Relaxed structures from a DFT study of C at the Σ5 (210)[001] symmetric tilt grain boundary in bcc Nb

They can include metastable forms and reference structures, such as a clean host or a free molecule. Learned potentials proposed many of the starting structures, and made any amorphous part.

A periodic cell (CNb135), relaxed in r2SCAN with the first 16 atoms held:
136
Lattice="6.6069 7.3867 0 -6.6069 7.3867 0 0 0 25.4443" pbc="T T T"
Nb 0 0.588 0
Nb -4.955 5.632 0
Nb -1.652 5.632 0
Nb 1.652 5.633 0
Nb 4.955 5.632 0
Nb -3.303 7.975 0
Nb 0 7.975 0
Nb 3.303 7.975 0
Nb -1.21 2.853 1.214
Nb 2.094 2.853 1.214
Nb -1.21 10.24 1.214
Nb 2.094 10.24 1.214
Nb -2.094 2.853 24.23
Nb 1.21 2.853 24.23
Nb -2.094 10.24 24.23
Nb 1.21 10.24 24.23
Nb -3.075 5.14 2.086
Nb 0.233 5.136 2.092
Nb 3.536 5.14 2.11
Nb 0.227 12.526 2.096
Nb -4.792 7.392 2.559
Nb -1.487 7.396 2.556
Nb 1.816 7.377 2.585
Nb 5.123 7.376 2.586
Nb 0.247 2.144 3.394
Nb -3.057 9.546 3.399
Nb 0.245 9.538 3.404
Nb 3.549 9.516 3.382
Nb -1.38 4.394 4.167
Nb 1.927 4.404 4.213
Nb -1.383 11.793 4.224
Nb 1.915 11.783 4.174
Nb -3.054 6.63 4.866
Nb 0.259 6.63 4.915
Nb 0.243 14.018 4.934
Nb 3.555 6.609 4.959
Nb -4.703 8.812 5.59
Nb -1.36 8.817 5.598
Nb 1.921 8.79 5.61
Nb 5.217 8.784 5.596
Nb -3.013 3.633 6.349
Nb 0.316 3.643 6.377
Nb 0.3 11.047 6.406
Nb -2.997 11.024 6.455
Nb -1.319 5.845 7.102
Nb -4.688 5.867 7.123
Nb 1.959 5.848 7.217
Nb -1.36 13.238 7.236
Nb -2.99 7.969 7.679
Nb 0.31 0.669 7.859
Nb 3.593 8.037 7.856
Nb 0.31 8.067 7.863
Nb -1.292 2.9 8.516
Nb 1.938 10.318 8.545
Nb 2.12 2.856 8.722
Nb -1.386 10.233 8.749
Nb -2.965 5.153 9.267
Nb 0.355 5.16 9.384
Nb 0.333 12.58 9.404
Nb 3.638 5.173 9.49
C -2.957 8.882 9.625
Nb -1.417 7.341 10.123
Nb 1.864 7.335 10.185
Nb 5.216 7.342 10.184
Nb -4.556 7.483 10.242
Nb 0.273 2.223 10.597
Nb 3.618 9.619 10.553
Nb 0.293 9.587 10.765
Nb 2.273 12.021 11.477
Nb -1.107 4.54 11.566
Nb -2.646 9.571 11.59
Nb -1.035 11.925 11.617
Nb 2.124 4.505 11.67
Nb -0.092 6.949 12.605
Nb 3.288 6.807 12.741
Nb 1.875 9.191 12.69
Nb 4.931 9.226 12.746
Nb 1.383 1.82 12.809
Nb 0.037 14.194 12.753
Nb -3.252 6.907 12.884
Nb -2.168 4.596 13.944
Nb 1.187 11.908 13.863
Nb -2.165 11.984 13.907
Nb 1.085 4.694 14.026
Nb -0.447 9.621 14.348
Nb -3.597 9.713 14.671
Nb -0.336 2.336 14.917
Nb 2.987 9.692 14.899
Nb -1.9 7.479 15.25
Nb 1.344 7.488 15.218
Nb -5.173 7.444 15.304
Nb 4.728 7.424 15.329
Nb -3.632 5.282 16.104
Nb 2.987 5.291 16.102
Nb -0.3 12.636 16.054
Nb -0.337 5.302 16.166
Nb -1.975 10.403 16.77
Nb 1.27 10.405 16.843
Nb 1.355 3.038 16.919
Nb -1.979 3.023 16.962
Nb -0.297 8.208 17.524
Nb -0.27 0.768 17.641
Nb -3.578 8.191 17.577
Nb 3.004 8.173 17.63
Nb -5.229 5.977 18.28
Nb -1.929 6.01 18.316
Nb 1.369 6.017 18.307
Nb 4.676 5.971 18.271
Nb -0.288 11.121 19.031
Nb 3.019 3.744 19.059
Nb -0.278 3.755 19.11
Nb 3.007 11.134 19.095
Nb -1.903 8.899 19.803
Nb 1.393 8.899 19.83
Nb -5.207 8.884 19.855
Nb 4.698 8.88 19.879
Nb -3.535 6.717 20.535
Nb -0.237 6.726 20.538
Nb 3.063 6.71 20.527
Nb -0.233 14.081 20.525
Nb -1.91 11.852 21.24
Nb -1.909 4.476 21.269
Nb 1.397 4.473 21.262
Nb 1.396 11.853 21.254
Nb -3.539 9.589 22.043
Nb -0.239 9.592 22.034
Nb -0.24 2.194 22.063
Nb 3.065 9.586 22.063
Nb -5.11 7.419 22.875
Nb -1.808 7.428 22.874
Nb 1.485 7.424 22.876
Nb 4.792 7.413 22.876
Nb 3.078 5.171 23.344
Nb -0.225 12.552 23.342
Nb -3.526 5.172 23.351
Nb -0.224 5.174 23.356

A periodic cell (Nb136), relaxed in r2SCAN with the first 16 atoms held:
136
Lattice="6.6069 7.3867 0 -6.6069 7.3867 0 0 0 25.4443" pbc="T T T"
Nb 0 0.588 0
Nb -4.955 5.632 0
Nb -1.652 5.632 0
Nb 1.652 5.633 0
Nb 4.955 5.632 0
Nb -3.303 7.975 0
Nb 0 7.975 0
Nb 3.303 7.975 0
Nb -1.21 2.853 1.214
Nb 2.094 2.853 1.214
Nb -1.21 10.24 1.214
Nb 2.094 10.24 1.214
Nb -2.094 2.853 24.23
Nb 1.21 2.853 24.23
Nb -2.094 10.24 24.23
Nb 1.21 10.24 24.23
Nb -3.092 5.15 2.09
Nb 0.211 5.15 2.089
Nb 3.514 5.15 2.089
Nb 0.211 12.537 2.089
Nb -4.819 7.4 2.561
Nb -1.516 7.401 2.561
Nb 1.787 7.401 2.561
Nb 5.091 7.401 2.561
Nb 0.21 2.167 3.383
Nb -3.093 9.553 3.383
Nb 0.21 9.554 3.383
Nb 3.514 9.554 3.383
Nb -1.433 4.432 4.18
Nb 1.87 4.432 4.18
Nb -1.433 11.818 4.18
Nb 1.87 11.818 4.18
Nb -3.129 6.669 4.903
Nb 0.174 6.67 4.903
Nb 3.478 6.67 4.903
Nb 0.174 14.056 4.903
Nb -4.775 8.838 5.583
Nb -1.471 8.838 5.583
Nb 1.832 8.838 5.584
Nb 5.136 8.838 5.583
Nb -3.096 3.695 6.361
Nb 0.207 3.695 6.361
Nb -3.096 11.082 6.361
Nb 0.207 11.082 6.361
Nb -4.771 5.938 7.138
Nb -1.468 5.938 7.138
Nb 1.836 5.938 7.138
Nb 5.139 5.938 7.138
Nb 0.177 0.719 7.822
Nb -3.126 8.105 7.822
Nb 0.178 8.106 7.823
Nb 3.481 8.106 7.823
Nb -1.43 2.955 8.546
Nb 1.874 2.955 8.546
Nb -1.43 10.342 8.547
Nb 1.874 10.342 8.547
Nb -3.091 5.219 9.336
Nb 0.212 5.22 9.336
Nb 3.516 5.22 9.336
Nb 0.212 12.606 9.336
Nb -4.813 7.377 10.164
Nb -1.51 7.377 10.165
Nb 1.794 7.378 10.165
Nb 5.097 7.377 10.165
Nb 0.222 2.24 10.641
Nb -3.082 9.628 10.641
Nb 0.222 9.628 10.642
Nb 3.526 9.627 10.642
Nb -1.204 4.537 11.5
Nb 2.099 4.537 11.5
Nb -1.204 11.924 11.5
Nb 2.1 11.924 11.5
Nb -3.296 6.794 12.735
Nb 0.007 6.794 12.734
Nb 3.31 6.794 12.733
Nb -4.933 9.135 12.723
Nb -1.629 9.137 12.723
Nb 1.675 9.137 12.724
Nb 4.979 9.136 12.724
Nb 0.007 14.181 12.734
Nb -2.09 4.521 13.929
Nb 1.212 4.521 13.929
Nb -2.091 11.909 13.929
Nb 1.212 11.908 13.929
Nb -0.199 2.225 14.817
Nb -3.502 9.612 14.816
Nb -0.198 9.613 14.816
Nb 3.105 9.613 14.817
Nb -5.083 7.364 15.284
Nb -1.78 7.365 15.284
Nb 1.524 7.364 15.284
Nb 4.827 7.364 15.285
Nb -3.507 5.212 16.104
Nb -0.204 5.212 16.103
Nb 3.099 5.212 16.103
Nb -0.204 12.599 16.104
Nb -1.863 2.952 16.904
Nb 1.441 2.952 16.903
Nb -1.863 10.338 16.902
Nb 1.441 10.338 16.903
Nb -0.168 0.713 17.626
Nb -3.471 8.1 17.625
Nb -0.168 8.1 17.625
Nb 3.136 8.1 17.626
Nb -5.129 5.932 18.305
Nb -1.825 5.932 18.305
Nb 1.478 5.932 18.305
Nb 4.782 5.932 18.305
Nb -0.199 3.689 19.085
Nb 3.105 3.689 19.085
Nb -0.199 11.076 19.085
Nb 3.105 11.076 19.085
Nb -5.131 8.834 19.864
Nb -1.827 8.834 19.864
Nb 1.476 8.834 19.864
Nb 4.78 8.834 19.864
Nb -3.471 6.668 20.543
Nb -0.167 6.668 20.543
Nb 3.136 6.668 20.543
Nb -0.167 14.055 20.543
Nb -1.863 4.432 21.266
Nb 1.44 4.432 21.266
Nb -1.863 11.819 21.266
Nb 1.44 11.819 21.266
Nb -0.205 2.17 22.062
Nb -3.508 9.556 22.062
Nb -0.205 9.556 22.062
Nb 3.098 9.556 22.062
Nb -5.087 7.399 22.885
Nb -1.784 7.4 22.885
Nb 1.52 7.4 22.885
Nb 4.823 7.399 22.885
Nb -3.51 5.151 23.358
Nb -0.207 5.151 23.358
Nb 3.097 5.151 23.357
Nb -0.207 12.538 23.358

A slab (CNb136), relaxed in r2SCAN with the first 16 atoms held:
137
Lattice="6.6069 7.3867 0 -6.6069 7.3867 0 0 0 36.95" pbc="T T F"
Nb -2.067 2.845 17.988
Nb 1.237 2.846 17.988
Nb -2.066 10.232 17.988
Nb 1.237 10.232 17.988
Nb 0.028 0.595 19.219
Nb -4.952 5.64 19.209
Nb -1.649 5.64 19.209
Nb 1.655 5.64 19.209
Nb 4.958 5.64 19.209
Nb -3.276 7.982 19.219
Nb 0.028 7.982 19.219
Nb 3.331 7.982 19.219
Nb -1.169 2.874 20.41
Nb 2.135 2.874 20.41
Nb -1.169 10.261 20.41
Nb 2.135 10.261 20.41
Nb 1.352 1.615 6.443
Nb 4.932 9.001 6.444
Nb -1.881 8.797 6.455
Nb 1.557 8.795 6.454
C -0.162 3.153 6.582
Nb -0.162 6.723 6.948
Nb -3.462 6.714 6.953
Nb 3.138 6.712 6.952
Nb -0.162 14.101 7.007
Nb -1.676 4.434 7.57
Nb 1.351 4.433 7.572
Nb -1.903 11.954 7.642
Nb 1.578 11.953 7.642
Nb -0.163 9.636 8.346
Nb -3.484 9.626 8.404
Nb 3.158 9.622 8.403
Nb -0.163 2.155 8.647
Nb -1.81 7.383 9.128
Nb 1.484 7.382 9.13
Nb -5.103 7.353 9.181
Nb 4.777 7.353 9.183
Nb -3.474 5.2 9.857
Nb -0.166 5.18 9.885
Nb 3.144 5.202 9.86
Nb -0.166 12.564 9.854
Nb -1.814 10.382 10.591
Nb 1.483 10.382 10.588
Nb -1.836 2.983 10.666
Nb 1.505 2.983 10.667
Nb -3.454 8.128 11.39
Nb -0.161 8.137 11.356
Nb 3.136 8.129 11.392
Nb -0.158 0.724 11.456
Nb -5.129 5.906 12.107
Nb -1.828 5.926 12.069
Nb 1.488 5.927 12.07
Nb 4.791 5.908 12.111
Nb 3.13 3.699 12.835
Nb -0.176 11.073 12.823
Nb 3.126 11.085 12.833
Nb -0.177 3.703 12.863
Nb -5.109 8.845 13.632
Nb -1.806 8.849 13.593
Nb 1.486 8.848 13.591
Nb 4.788 8.844 13.633
Nb -3.458 6.669 14.315
Nb -0.162 6.674 14.306
Nb 3.132 6.668 14.317
Nb -0.162 14.049 14.324
Nb -1.848 4.439 15.034
Nb 1.453 4.439 15.034
Nb -1.848 11.816 15.034
Nb 1.454 11.816 15.035
Nb -0.184 2.173 15.829
Nb -3.488 9.557 15.816
Nb -0.184 9.554 15.807
Nb 3.12 9.557 15.815
Nb -1.765 7.401 16.648
Nb 1.536 7.401 16.648
Nb -5.068 7.396 16.654
Nb 4.84 7.396 16.656
Nb -3.498 5.146 17.132
Nb 3.106 5.146 17.132
Nb -0.196 5.153 17.132
Nb -0.195 12.529 17.134
Nb -3.071 5.184 21.311
Nb 0.232 5.184 21.31
Nb 3.536 5.184 21.312
Nb 0.232 12.571 21.311
Nb -4.792 7.433 21.774
Nb -1.489 7.433 21.775
Nb 1.815 7.433 21.775
Nb 5.119 7.433 21.775
Nb 0.236 2.208 22.595
Nb -3.068 9.594 22.595
Nb 0.236 9.595 22.595
Nb 3.539 9.595 22.595
Nb -1.412 4.471 23.398
Nb 1.892 4.471 23.397
Nb -1.411 11.858 23.398
Nb 1.892 11.858 23.398
Nb -3.098 6.712 24.106
Nb 0.206 6.712 24.106
Nb 3.509 6.712 24.107
Nb 0.206 14.098 24.107
Nb -4.752 8.886 24.816
Nb -1.448 8.886 24.816
Nb 1.855 8.886 24.816
Nb 5.159 8.886 24.817
Nb -3.08 3.748 25.554
Nb 0.223 3.748 25.554
Nb -3.08 11.135 25.554
Nb 0.223 11.135 25.554
Nb -4.737 5.995 26.343
Nb -1.433 5.995 26.343
Nb 1.87 5.995 26.342
Nb 5.173 5.995 26.343
Nb 0.211 0.804 27.055
Nb -3.092 8.191 27.055
Nb 0.211 8.191 27.055
Nb 3.514 8.191 27.055
Nb -1.435 2.997 27.774
Nb 1.868 2.997 27.774
Nb -1.435 10.384 27.774
Nb 1.869 10.384 27.774
Nb -3.084 5.236 28.535
Nb 0.219 5.236 28.535
Nb 3.523 5.236 28.535
Nb 0.219 12.623 28.535
Nb -4.741 7.528 29.28
Nb -1.437 7.528 29.28
Nb 1.866 7.528 29.28
Nb 5.17 7.528 29.28
Nb 0.216 2.298 29.963
Nb -3.088 9.685 29.963
Nb 0.216 9.684 29.963
Nb 3.519 9.684 29.963
Nb -1.431 4.431 30.465
Nb 1.872 4.431 30.465
Nb -1.432 11.818 30.465
Nb 1.872 11.817 30.465

A slab (CNb136), relaxed in r2SCAN with the first 16 atoms held:
137
Lattice="6.6069 7.3867 0 -6.6069 7.3867 0 0 0 36.95" pbc="T T F"
Nb -2.067 2.845 17.988
Nb 1.237 2.846 17.988
Nb -2.066 10.232 17.988
Nb 1.237 10.232 17.988
Nb 0.028 0.595 19.219
Nb -4.952 5.64 19.209
Nb -1.649 5.64 19.209
Nb 1.655 5.64 19.209
Nb 4.958 5.64 19.209
Nb -3.276 7.982 19.219
Nb 0.028 7.982 19.219
Nb 3.331 7.982 19.219
Nb -1.169 2.874 20.41
Nb 2.135 2.874 20.41
Nb -1.169 10.261 20.41
Nb 2.135 10.261 20.41
Nb -5.11 8.82 6.484
Nb -1.807 8.82 6.484
Nb 1.497 8.82 6.484
Nb 4.8 8.82 6.484
Nb -3.46 6.682 6.976
Nb -0.156 6.682 6.976
Nb 3.147 6.682 6.976
Nb -0.156 14.068 6.976
Nb -1.809 4.526 7.663
Nb 1.495 4.526 7.663
Nb -1.809 11.912 7.663
Nb 1.495 11.913 7.663
Nb -0.158 2.233 8.414
Nb -3.461 9.62 8.415
Nb -0.158 9.62 8.414
Nb 3.146 9.62 8.414
Nb -5.113 7.383 9.164
Nb -1.809 7.383 9.164
Nb 1.494 7.383 9.164
Nb 4.797 7.383 9.164
Nb -3.465 5.191 9.879
Nb -0.162 5.191 9.879
Nb 3.142 5.191 9.879
Nb -0.162 12.578 9.879
Nb -1.814 2.985 10.619
Nb 1.49 2.985 10.619
Nb -1.814 10.372 10.619
Nb 1.49 10.372 10.619
Nb -0.156 0.747 11.4
Nb -3.46 8.134 11.4
Nb -0.156 8.134 11.4
Nb 3.147 8.134 11.4
Nb -5.123 5.917 12.089
Nb -1.819 5.917 12.089
Nb 1.484 5.917 12.089
Nb 4.787 5.917 12.089
Nb -0.174 3.694 12.843
Nb 3.129 3.694 12.843
Nb -0.174 11.081 12.843
Nb 3.129 11.081 12.843
Nb -5.114 8.847 13.609
Nb -1.811 8.847 13.609
Nb 1.492 8.848 13.609
Nb 4.796 8.847 13.609
Nb -3.465 6.667 14.315
Nb -0.162 6.667 14.315
Nb 3.142 6.667 14.315
Nb -0.162 14.054 14.315
Nb -1.849 4.433 15.034
Nb 1.454 4.432 15.034
Nb -1.849 11.819 15.034
Nb 1.455 11.82 15.034
Nb -0.184 2.168 15.815
Nb -3.486 9.555 15.816
Nb -0.184 9.556 15.815
Nb 3.12 9.556 15.816
Nb -5.069 7.398 16.652
Nb -1.766 7.398 16.652
Nb 1.537 7.399 16.652
Nb 4.841 7.398 16.652
Nb -3.5 5.146 17.132
Nb -0.196 5.146 17.131
Nb 3.107 5.146 17.131
Nb -0.197 12.533 17.132
Nb -3.071 5.184 21.317
Nb 0.233 5.179 21.306
Nb 3.539 5.173 21.303
Nb 0.235 12.569 21.306
Nb -4.79 7.425 21.782
Nb -1.488 7.425 21.781
Nb 1.816 7.426 21.773
Nb 5.12 7.427 21.775
Nb 0.234 2.202 22.594
Nb -3.066 9.576 22.592
Nb 0.24 9.588 22.595
Nb 3.541 9.598 22.589
Nb -1.415 4.474 23.408
Nb 1.896 4.451 23.385
Nb -1.407 11.838 23.385
Nb 1.904 11.863 23.412
Nb -3.092 6.72 24.149
Nb 0.206 6.704 24.1
Nb 3.513 6.7 24.087
Nb 0.214 14.091 24.101
Nb -4.758 8.873 24.808
Nb -1.432 8.872 24.806
Nb 1.865 8.893 24.812
Nb 5.156 8.892 24.813
Nb -3.077 11.071 25.537
Nb 0.229 3.737 25.552
Nb -3.075 3.775 25.594
Nb 0.224 11.124 25.553
Nb 1.883 5.983 26.286
Nb 5.171 5.98 26.287
Nb -4.744 6.001 26.372
Nb -1.417 6.002 26.371
Nb 0.167 0.796 27.044
Nb 0.262 8.183 27.042
Nb 3.519 8.207 27.034
Nb -3.09 8.135 27.152
Nb -1.445 3.018 27.771
Nb 1.861 2.963 27.792
Nb -1.42 10.348 27.792
Nb 1.887 10.403 27.772
Nb 0.273 5.198 28.481
Nb 3.527 5.186 28.466
Nb 0.175 12.582 28.48
Nb -3.081 5.348 28.691
C -3.084 7.501 29.331
Nb 1.969 7.532 29.279
Nb 5.081 7.531 29.28
Nb -1.035 7.462 29.448
Nb -5.131 7.458 29.451
Nb -3.082 9.63 29.902
Nb 0.156 2.378 30.002
Nb 3.525 9.749 29.984
Nb 0.288 9.763 30.004
Nb 1.928 4.603 30.448
Nb -1.483 11.992 30.449
Nb -1.328 4.389 30.521
Nb 1.771 11.771 30.522

A slab (CNb135), relaxed in r2SCAN with the first 16 atoms held:
136
Lattice="6.6069 7.3867 0 -6.6069 7.3867 0 0 0 36.95" pbc="T T F"
Nb -2.067 2.845 17.988
Nb 1.237 2.846 17.988
Nb -2.066 10.232 17.988
Nb 1.237 10.232 17.988
Nb 0.028 0.595 19.219
Nb -4.952 5.64 19.209
Nb -1.649 5.64 19.209
Nb 1.655 5.64 19.209
Nb 4.958 5.64 19.209
Nb -3.276 7.982 19.219
Nb 0.028 7.982 19.219
Nb 3.331 7.982 19.219
Nb -1.169 2.874 20.41
Nb 2.135 2.874 20.41
Nb -1.169 10.261 20.41
Nb 2.135 10.261 20.41
Nb -5.119 8.825 6.482
Nb -1.815 8.825 6.483
Nb 1.488 8.825 6.482
Nb 4.791 8.825 6.483
Nb -3.468 6.687 6.974
Nb -0.165 6.687 6.974
Nb 3.139 6.687 6.974
Nb -0.165 14.073 6.974
Nb -1.817 4.53 7.662
Nb 1.487 4.53 7.662
Nb -1.817 11.917 7.662
Nb 1.487 11.917 7.662
Nb -0.165 2.238 8.414
Nb -3.469 9.624 8.413
Nb -0.165 9.624 8.414
Nb 3.138 9.624 8.414
Nb -5.12 7.387 9.163
Nb -1.817 7.387 9.163
Nb 1.487 7.387 9.163
Nb 4.79 7.387 9.163
Nb -3.472 5.195 9.878
Nb -0.169 5.195 9.878
Nb 3.135 5.195 9.878
Nb -0.169 12.582 9.878
Nb -1.82 2.989 10.618
Nb 1.484 2.989 10.618
Nb -1.82 10.375 10.618
Nb 1.483 10.375 10.618
Nb -0.161 0.751 11.399
Nb -3.465 8.137 11.399
Nb -0.162 8.137 11.399
Nb 3.142 8.137 11.399
Nb -5.128 5.92 12.088
Nb -1.824 5.92 12.088
Nb 1.479 5.92 12.088
Nb 4.783 5.92 12.088
Nb -0.178 3.697 12.842
Nb 3.125 3.697 12.842
Nb -0.178 11.084 12.842
Nb 3.126 11.084 12.842
Nb -5.118 8.85 13.608
Nb 4.793 8.85 13.608
Nb -1.814 8.851 13.608
Nb 1.49 8.85 13.608
Nb -3.467 6.67 14.315
Nb -0.164 6.669 14.314
Nb 3.14 6.669 14.314
Nb -0.164 14.056 14.315
Nb -1.85 4.435 15.034
Nb 1.454 4.434 15.033
Nb -1.85 11.822 15.034
Nb 1.453 11.822 15.034
Nb -0.184 2.171 15.815
Nb -3.488 9.558 15.815
Nb -0.184 9.559 15.815
Nb 3.119 9.557 15.815
Nb -5.069 7.4 16.653
Nb -1.766 7.401 16.651
Nb 1.536 7.399 16.652
Nb 4.841 7.4 16.652
Nb -3.5 5.148 17.13
Nb -0.196 5.147 17.131
Nb 3.107 5.148 17.131
Nb -0.196 12.535 17.133
Nb -3.071 5.18 21.305
Nb 0.227 5.182 21.305
Nb 3.533 5.189 21.313
Nb 0.227 12.577 21.313
Nb -4.796 7.432 21.773
Nb -1.491 7.433 21.775
Nb 1.813 7.431 21.773
Nb 5.114 7.434 21.784
Nb 0.227 2.202 22.604
Nb -3.075 9.596 22.578
Nb 0.233 9.597 22.58
Nb 3.535 9.588 22.605
Nb -1.421 4.463 23.392
Nb 1.882 4.47 23.405
Nb -1.42 11.854 23.399
Nb 1.883 11.856 23.403
Nb -3.116 6.71 24.092
Nb 0.198 6.711 24.09
Nb 3.501 6.706 24.125
Nb 0.19 14.091 24.127
Nb -4.774 8.884 24.819
Nb -1.461 8.875 24.774
Nb 1.846 8.883 24.819
Nb 5.143 8.868 24.845
Nb -3.1 3.741 25.554
Nb 0.204 3.742 25.555
Nb -3.115 11.142 25.551
Nb 0.221 11.143 25.553
Nb -4.762 5.992 26.327
Nb -1.456 5.989 26.323
Nb 1.849 5.993 26.328
Nb 5.15 5.971 26.393
Nb 0.185 0.77 27.089
Nb -3.139 8.168 27.054
Nb 0.209 8.17 27.055
Nb 3.493 8.157 27.089
Nb -1.462 10.302 27.586
Nb -1.461 3.007 27.776
Nb 1.868 2.992 27.789
Nb 1.819 10.378 27.79
Nb -3.137 5.262 28.496
Nb 0.216 5.262 28.497
Nb 3.593 5.177 28.66
Nb 0.096 12.563 28.658
Nb -4.804 7.496 29.291
Nb 1.871 7.496 29.286
Nb -1.467 7.553 29.288
Nb 5.145 7.619 29.282
C -1.462 11.274 29.628
Nb 0.233 2.326 29.947
Nb 3.446 9.713 29.943
Nb -3.017 9.793 29.926
Nb 0.087 9.793 29.926
Nb -1.463 4.517 30.431
Nb 1.704 4.468 30.475
Nb 1.979 11.857 30.475

A slab (Nb136), relaxed in r2SCAN with the first 16 atoms held:
136
Lattice="6.6069 7.3867 0 -6.6069 7.3867 0 0 0 36.95" pbc="T T F"
Nb -2.067 2.845 17.988
Nb 1.237 2.846 17.988
Nb -2.066 10.232 17.988
Nb 1.237 10.232 17.988
Nb 0.028 0.595 19.219
Nb -4.952 5.64 19.209
Nb -1.649 5.64 19.209
Nb 1.655 5.64 19.209
Nb 4.958 5.64 19.209
Nb -3.276 7.982 19.219
Nb 0.028 7.982 19.219
Nb 3.331 7.982 19.219
Nb -1.169 2.874 20.41
Nb 2.135 2.874 20.41
Nb -1.169 10.261 20.41
Nb 2.135 10.261 20.41
Nb -5.125 8.829 6.484
Nb -1.821 8.828 6.484
Nb 1.482 8.831 6.485
Nb 4.786 8.828 6.485
Nb -3.474 6.691 6.977
Nb -0.169 6.692 6.977
Nb 3.135 6.692 6.977
Nb -0.169 14.077 6.976
Nb -1.821 4.535 7.665
Nb 1.483 4.535 7.665
Nb -1.82 11.921 7.664
Nb 1.482 11.921 7.665
Nb -0.169 2.242 8.415
Nb -3.473 9.628 8.415
Nb -0.169 9.628 8.416
Nb 3.135 9.629 8.416
Nb -5.124 7.392 9.164
Nb -1.82 7.391 9.165
Nb 1.484 7.391 9.165
Nb 4.787 7.392 9.165
Nb -3.474 5.199 9.88
Nb -0.171 5.199 9.88
Nb 3.132 5.199 9.88
Nb -0.171 12.585 9.88
Nb -1.822 2.993 10.62
Nb 1.481 2.993 10.619
Nb -1.822 10.379 10.619
Nb 1.482 10.379 10.62
Nb -0.163 0.755 11.4
Nb -3.467 8.141 11.4
Nb -0.163 8.141 11.401
Nb 3.14 8.141 11.4
Nb -5.129 5.923 12.089
Nb -1.825 5.923 12.09
Nb 1.478 5.923 12.09
Nb 4.781 5.923 12.089
Nb -0.179 3.7 12.843
Nb 3.125 3.7 12.843
Nb -0.179 11.086 12.844
Nb 3.125 11.087 12.844
Nb -5.118 8.853 13.609
Nb -1.814 8.853 13.609
Nb 1.49 8.853 13.609
Nb 4.793 8.853 13.609
Nb -3.467 6.672 14.315
Nb -0.164 6.672 14.316
Nb 3.139 6.672 14.315
Nb -0.164 14.059 14.315
Nb -1.85 4.437 15.034
Nb 1.454 4.437 15.034
Nb -1.85 11.824 15.034
Nb 1.454 11.824 15.034
Nb -0.184 2.173 15.815
Nb -3.487 9.559 15.815
Nb -0.184 9.559 15.816
Nb 3.12 9.559 15.816
Nb -5.069 7.401 16.652
Nb -1.765 7.401 16.653
Nb 1.538 7.401 16.653
Nb 4.842 7.401 16.652
Nb -3.499 5.149 17.132
Nb -0.196 5.149 17.132
Nb 3.108 5.149 17.132
Nb -0.196 12.535 17.132
Nb -3.073 5.184 21.311
Nb 0.23 5.184 21.31
Nb 3.533 5.184 21.311
Nb 0.23 12.571 21.31
Nb -4.796 7.432 21.775
Nb -1.493 7.433 21.775
Nb 1.811 7.433 21.775
Nb 5.114 7.433 21.775
Nb 0.23 2.207 22.595
Nb -3.074 9.594 22.595
Nb 0.23 9.594 22.595
Nb 3.533 9.594 22.595
Nb -1.419 4.471 23.398
Nb 1.884 4.471 23.398
Nb -1.419 11.857 23.398
Nb 1.884 11.857 23.398
Nb -3.109 6.711 24.107
Nb 0.195 6.711 24.106
Nb 3.498 6.711 24.107
Nb 0.195 14.098 24.107
Nb -4.765 8.885 24.817
Nb -1.461 8.885 24.816
Nb 1.842 8.885 24.816
Nb 5.146 8.885 24.817
Nb -3.095 3.747 25.554
Nb 0.208 3.747 25.554
Nb -3.095 11.134 25.554
Nb 0.208 11.134 25.554
Nb -4.755 5.994 26.342
Nb -1.451 5.994 26.342
Nb 1.852 5.994 26.342
Nb 5.156 5.994 26.342
Nb 0.192 0.803 27.055
Nb -3.111 8.19 27.055
Nb 0.192 8.19 27.055
Nb 3.495 8.19 27.055
Nb -1.456 2.997 27.774
Nb 1.847 2.997 27.774
Nb -1.456 10.383 27.774
Nb 1.847 10.383 27.774
Nb -3.106 5.235 28.535
Nb 0.197 5.235 28.535
Nb 3.5 5.235 28.535
Nb 0.197 12.622 28.535
Nb -4.765 7.527 29.28
Nb -1.461 7.527 29.28
Nb 1.842 7.527 29.28
Nb 5.146 7.527 29.28
Nb 0.191 2.297 29.963
Nb -3.112 9.684 29.963
Nb 0.191 9.684 29.963
Nb 3.495 9.684 29.963
Nb -1.456 4.43 30.464
Nb 1.847 4.43 30.464
Nb -1.456 11.817 30.464
Nb 1.847 11.817 30.464
